Relaxed structures from a DFT study of perovskite SrTiO3 with 1 Hf for Ti in 4 formula units; (110) film at 0% biaxial strain

They can include metastable forms, forms that only their symmetry keeps from distorting, and reference structures, such as a clean host or a free molecule. Many lattices were held, and may come from another functional. Learned potentials proposed many of the starting structures, and made any amorphous part.

A crystal, started in the perovskite structure (1 Hf, 12 O, 4 Sr and 3 Ti atoms), relaxed in PBEsol while clamped as a (110) film:
20
Lattice="3.9267 3.9428 0.0179 3.9417 -3.9417 0 0 0 -7.8834" pbc="T T T"
O 4.013 -2.26 -6.08
O 5.602 -0.035 -6.017
Hf 1.973 -1.96 -5.893
Ti 5.902 -1.962 -5.799
O 2.311 0.082 -5.799
O 3.887 2.325 -5.742
O 2.177 -2.046 -3.868
O 5.758 -1.849 -3.93
Sr 3.94 -3.919 -3.83
Sr 3.935 -0.007 -3.826
O 1.948 0.037 -2.072
O 3.962 1.954 -2.118
O 5.968 0.033 -1.855
Ti 1.924 1.924 -1.868
Ti 5.849 1.929 -1.935
O 3.973 -1.902 -1.805
O 1.841 -1.807 -0.058
Sr 3.901 -0.036 -0.008
Sr 7.822 -0.045 -0.003
O 2.16 1.9 -0.022

A crystal, started in the perovskite structure (1 Hf, 12 O, 4 Sr and 3 Ti atoms), relaxed in r2SCAN+rVV10 while clamped as a (110) film:
20
Lattice="3.933 3.9445 0.0161 3.9456 -3.9456 0 0 0 -7.8913" pbc="T T T"
O 4.014 -2.268 -6.044
O 5.606 -0.039 -5.99
Hf 1.977 -1.962 -5.9
Ti 5.913 -1.964 -5.816
O 2.304 0.076 -5.829
O 3.892 2.314 -5.778
O 2.138 -2.027 -3.871
O 5.798 -1.877 -3.931
Sr 3.945 -3.925 -3.843
Sr 3.943 -0.004 -3.838
O 3.965 1.944 -2.084
O 1.938 0.035 -2.044
O 5.983 0.03 -1.88
Ti 1.932 1.936 -1.88
Ti 5.867 1.936 -1.94
O 3.975 -1.896 -1.838
O 1.869 -1.847 -0.055
Sr 3.917 -0.021 -0.015
O 2.122 1.922 -0.019
Sr 3.905 3.913 -0.011

A crystal, started in the perovskite structure (1 Hf, 12 O, 4 Sr and 3 Ti atoms), relaxed in LDA while clamped as a (110) film:
20
Lattice="3.8764 3.9145 0.0258 3.9029 -3.9029 0 0 0 -7.8058" pbc="T T T"
O 3.969 -2.264 -6.042
O 5.499 -0.032 -5.883
Hf 1.955 -1.94 -5.835
Ti 5.841 -1.937 -5.758
O 2.308 0.082 -5.789
O 3.833 2.333 -5.648
O 5.663 -1.891 -3.877
Sr 3.909 -3.865 -3.791
O 2.185 -1.976 -3.826
Sr 3.893 0.005 -3.791
O 3.902 1.931 -2.115
O 1.909 0.028 -1.987
O 5.904 0.03 -1.882
Ti 1.92 1.932 -1.862
Ti 5.802 1.939 -1.91
O 3.918 -1.879 -1.753
Sr 3.878 -0.015 -0.012
O 2.15 1.938 -0.006
O 5.648 2.051 -0.03
Sr 3.854 3.875 -0.017
